Relaxed point defects in Sr2CuAl7 (P-4m2)

Each is one defect in a periodic cell, named by the atoms that it adds and removes. Nearby atoms may have rearranged, and its site needn't be the most stable one. Unless it was free, the lattice is the bulk crystal's, which may come from another functional.

One interstitial Cl atom (Al56ClCu8Sr16), relaxed in r2SCAN with the lattice free:
81
Lattice="-8.7248 -8.701 0 0 8.701 -11.4605 17.4497 17.402 -22.921" pbc="T T T"
Al 10.955 17.365 -30.346
Al 15.274 21.771 -30.22
Al 8.741 17.174 -28.827
Al 11.137 19.575 -28.825
Al 8.741 13.069 -28.632
Al 8.741 15.232 -27.06
Al 13.122 19.575 -27.11
Sr 6.568 13.062 -25.735
Sr 10.913 13.062 -25.735
Sr 10.894 17.44 -25.716
Al 4.477 10.874 -24.513
Al 8.741 10.874 -24.382
Al 8.741 15.15 -24.413
Al 13.103 15.224 -24.308
Cu 8.741 13.024 -22.954
Cu 4.265 8.783 -22.942
Al 6.543 10.874 -22.939
Al 10.87 15.33 -22.931
Al 2.624 10.874 -22.844
Cu 8.741 17.042 -22.756
Al 6.537 8.66 -21.564
Al 6.537 13.088 -21.564
Al 10.945 13.088 -21.564
Al 2.123 8.771 -21.431
Sr 8.741 10.874 -20.2
Sr 13.103 15.224 -20.222
Sr 4.39 10.874 -20.08
Sr 8.741 15.21 -20.124
Al 6.526 8.663 -18.886
Al 6.526 13.084 -18.886
Al 10.955 13.084 -18.886
Al 2.207 8.678 -18.759
Al 0.016 4.573 -17.366
Al 6.344 10.874 -17.364
Al -4.327 4.385 -17.213
Al 4.359 4.385 -17.213
Al -2.188 6.497 -17.2
Al 2.22 6.497 -17.2
Al 6.537 6.549 -17.2
Al 0.016 8.678 -17.172
Al 4.398 8.662 -17.213
Al 2.193 10.874 -17.181
Al 8.741 10.874 -16.45
Al 0.016 6.515 -15.6
Al 4.378 6.523 -15.562
Al 4.359 10.874 -15.649
Sr -2.137 4.307 -14.255
Sr 2.169 4.307 -14.255
Sr 2.189 8.685 -14.274
Sr 6.588 8.739 -14.255
Cl 0.016 2.173 -14.179
Al -4.445 2.173 -13.053
Al 0.016 6.597 -12.953
Al 4.378 6.523 -12.847
Cu -4.234 0.082 -11.482
Al -6.512 2.173 -11.478
Al 0.016 2.173 -11.495
Cu -4.234 4.263 -11.482
Cu 4.265 4.263 -11.482
Al -2.113 6.417 -11.47
Al 2.145 6.417 -11.47
Al 6.611 6.629 -11.47
Al -2.592 2.173 -11.384
Cu 0.016 4.706 -11.296
Al -6.505 -0.041 -10.103
Al -2.092 0.07 -9.971
Al -2.092 4.276 -9.971
Al 2.123 4.276 -9.971
Sr 4.378 6.523 -8.762
Sr 0.016 6.537 -8.663
Sr -4.358 2.173 -8.62
Sr 0.016 2.173 -8.304
Al -2.176 -0.023 -7.299
Al 2.207 4.369 -7.299
Al -4.366 -0.039 -5.753
Al -6.505 -2.152 -5.74
Al -2.161 2.173 -5.72
Al -4.347 -2.178 -4.101
Al 0.016 2.173 -4.137
Sr -2.157 -0.016 -2.814
Cu 0.016 0.022 -0.033
